Relaxed point defects in LaPd (Cmcm)

Each is one defect in a periodic cell, named by the atoms that it adds and removes. Nearby atoms may have rearranged, and its site needn't be the most stable one. Unless it was free, the lattice is the bulk crystal's, which may come from another functional.

One interstitial H atom (HLa4Pd4), relaxed in PBE with the lattice free:
9
Lattice="3.9809 -0.0003 4.6458 -3.981 0.0004 4.6458 -5.971 -5.6366 0.0001" pbc="T T T"
Pd -2.039 -0.967 1.198
Pd -3.788 -4.796 3.478
H -6.009 -2.991 3.477
La -0.042 -1.674 3.477
La -4.039 -1.617 3.477
La -6.014 -4.152 5.593
Pd -2.039 -0.967 5.757
La -2.033 -4.152 6.008
Pd -4.271 -4.751 8.123
